Relaxed structures: Pnma GeSe(100) on Pnma GeS(100)

1 cell of GeSe(100) on 1 of GeS(100), with [010] along [010]; the film is strained by −3.5% and −4.8% in the plane and +1.4% along its normal. The learned potential PET-MAD placed the film on the substrate, for up to three pairs of terminations. DFT then relaxed up to 6 Å on each side of the interface, with the rest of the substrate held and the rest of the film rigid, and the same atoms of each slab alone.

The interface (20 Ge, 10 S and 10 Se atoms), relaxed in r2SCAN+rVV10:
40
Lattice="3.6021 0 0 0 4.4093 0 0 0 67.2" pbc="T T F"
Ge 2.701 2.646 7.684
S 0.903 4.247 7.995
S 2.705 2.056 10.026
Ge 0.904 0.457 10.327
Ge 2.702 3.83 13.049
S 0.9 2.235 13.345
S 2.702 0.03 15.414
Ge 0.9 1.626 15.71
Ge 2.702 2.784 18.308
S 0.9 4.379 18.604
S 2.702 2.174 20.674
Ge 0.9 0.579 20.969
Ge 2.702 3.83 23.568
S 0.9 2.235 23.863
S 2.702 0.03 25.933
Ge 0.9 1.626 26.228
Ge 2.708 2.709 28.935
S 0.907 4.302 29.234
S 2.71 2.096 31.291
Ge 0.909 0.507 31.593
Ge 2.728 3.899 34.357
Se 0.927 2.17 34.604
Se 2.73 4.369 36.883
Ge 0.929 1.687 37.136
Ge 2.739 2.645 39.923
Se 0.936 4.361 40.193
Se 2.736 2.156 42.47
Ge 0.934 0.438 42.74
Ge 2.731 3.881 45.45
Se 0.931 2.166 45.724
Se 2.733 4.37 47.992
Ge 0.933 1.68 48.266
Ge 2.739 2.645 50.98
Se 0.936 4.361 51.251
Se 2.736 2.156 53.527
Ge 0.934 0.438 53.798
Ge 2.691 3.893 56.666
Se 0.893 2.155 56.865
Se 2.697 4.371 59.183
Ge 0.896 1.694 59.387

The slab of Pnma GeS(100) alone (10 Ge and 10 S atoms), relaxed in r2SCAN+rVV10:
20
Lattice="3.6021 0 0 0 4.4093 0 0 0 38.4" pbc="T T F"
Ge 2.701 2.646 7.247
S 0.903 4.247 7.557
S 2.705 2.056 9.589
Ge 0.904 0.457 9.89
Ge 2.702 3.83 12.611
S 0.9 2.235 12.907
S 2.702 0.03 14.977
Ge 0.9 1.626 15.272
Ge 2.702 2.784 17.871
S 0.9 4.379 18.166
S 2.702 2.174 20.236
Ge 0.9 0.579 20.531
Ge 2.702 3.83 23.13
S 0.9 2.235 23.426
S 2.702 0.03 25.495
Ge 0.9 1.626 25.791
Ge 2.704 2.676 28.485
S 0.902 4.275 28.777
S 2.704 2.058 30.828
Ge 0.903 0.461 31.113

The strained slab of Pnma GeSe(100) alone (10 Ge and 10 Se atoms), relaxed in r2SCAN+rVV10:
20
Lattice="3.6021 0 0 0 4.4093 0 0 0 38.4" pbc="T T F"
Ge 2.695 3.922 6.713
Se 0.894 2.186 6.902
Se 2.7 4.382 9.216
Ge 0.897 1.711 9.422
Ge 2.82 2.654 12.273
Se 1.017 4.37 12.543
Se 2.817 2.165 14.82
Ge 1.015 0.446 15.09
Ge 2.812 3.89 17.799
Se 1.012 2.175 18.074
Se 2.814 4.379 20.342
Ge 1.014 1.689 20.616
Ge 2.82 2.654 23.33
Se 1.017 4.37 23.601
Se 2.817 2.165 25.877
Ge 1.015 0.446 26.148
Ge 2.772 3.902 29.015
Se 0.974 2.164 29.215
Se 2.778 4.38 31.533
Ge 0.977 1.703 31.737
